Relaxed structures: Fm-3m TaN(100) on P42/mnm IrO2(110)

2 cells of TaN(100) on 1 of IrO2(110), with [011] along [001]; the film is strained by +1.9% and +1.8% in the plane and −0.5% along its normal. The learned potential PET-MAD placed the film on the substrate, for up to three pairs of terminations. DFT then relaxed up to 6 Å on each side of the interface, with the rest of the substrate held and the rest of the film rigid, and the same atoms of each slab alone.

The interface (8 Ir, 12 N, 16 O and 12 Ta atoms), relaxed in r2SCAN+rVV10:
48
Lattice="3.1588 0 0 0 6.3217 0 0 0 38.4" pbc="T T F"
O 3.158 0.019 6.73
O 1.579 1.975 7.843
O 1.58 4.38 7.838
Ir 1.58 0.017 7.878
Ir 0 3.179 7.963
O 3.158 0.012 9.129
O 3.158 3.142 9.88
O 1.579 1.211 11.075
Ir 1.579 3.159 11.078
O 1.58 5.105 11.067
Ir 0 6.32 11.073
O 0 3.161 12.298
O 0 0 13.041
O 1.573 1.946 14.24
Ir 3.154 3.16 14.25
O 1.573 4.374 14.242
Ir 1.579 6.321 14.251
O 0 6.32 15.437
O 0.003 3.163 16.193
Ir 1.581 3.163 17.393
O 1.579 1.214 17.517
O 1.58 5.114 17.515
Ir 0.001 0.004 17.734
O 0.002 3.157 18.631
Ta 3.151 6.316 20.127
N 1.567 4.857 20.517
N 1.59 1.486 20.55
Ta 3.151 3.206 20.601
Ta 1.536 4.582 22.646
Ta 1.426 1.652 22.655
N 3.131 0.004 22.782
N 3.063 3.118 22.865
N 1.623 1.607 24.843
N 1.606 4.813 24.843
Ta 0.037 0.059 25.036
Ta 0.055 3.201 25.048
Ta 1.319 1.365 27.044
Ta 1.319 4.526 27.044
N 2.884 2.946 27.194
N 2.884 6.107 27.194
N 1.455 1.389 29.217
N 1.455 4.55 29.217
Ta 3.033 2.961 29.434
Ta 3.033 6.122 29.434
Ta 1.331 1.328 31.352
Ta 1.331 4.489 31.352
N 2.915 2.914 31.694
N 2.915 6.075 31.694

The strained slab of Fm-3m TaN(100) alone (12 N and 12 Ta atoms), relaxed in r2SCAN+rVV10:
24
Lattice="3.1588 0 0 0 6.3217 0 0 0 25.6" pbc="T T F"
N 1.762 1.775 7.164
N 1.763 4.937 7.162
Ta 0.204 0.21 7.517
Ta 0.201 3.372 7.517
Ta 1.587 1.655 9.44
Ta 1.588 4.818 9.438
N 3.15 0.065 9.624
N 3.15 3.226 9.623
N 1.715 1.741 11.633
N 1.716 4.902 11.631
Ta 0.152 0.158 11.84
Ta 0.152 3.323 11.84
Ta 1.386 1.557 13.832
Ta 1.386 4.718 13.832
N 2.951 3.138 13.982
N 2.951 6.299 13.982
N 1.522 1.581 16.005
N 1.522 4.742 16.005
Ta 3.1 3.153 16.222
Ta 3.1 6.314 16.222
Ta 1.398 1.52 18.14
Ta 1.398 4.681 18.14
N 2.982 3.106 18.482
N 2.982 6.267 18.482
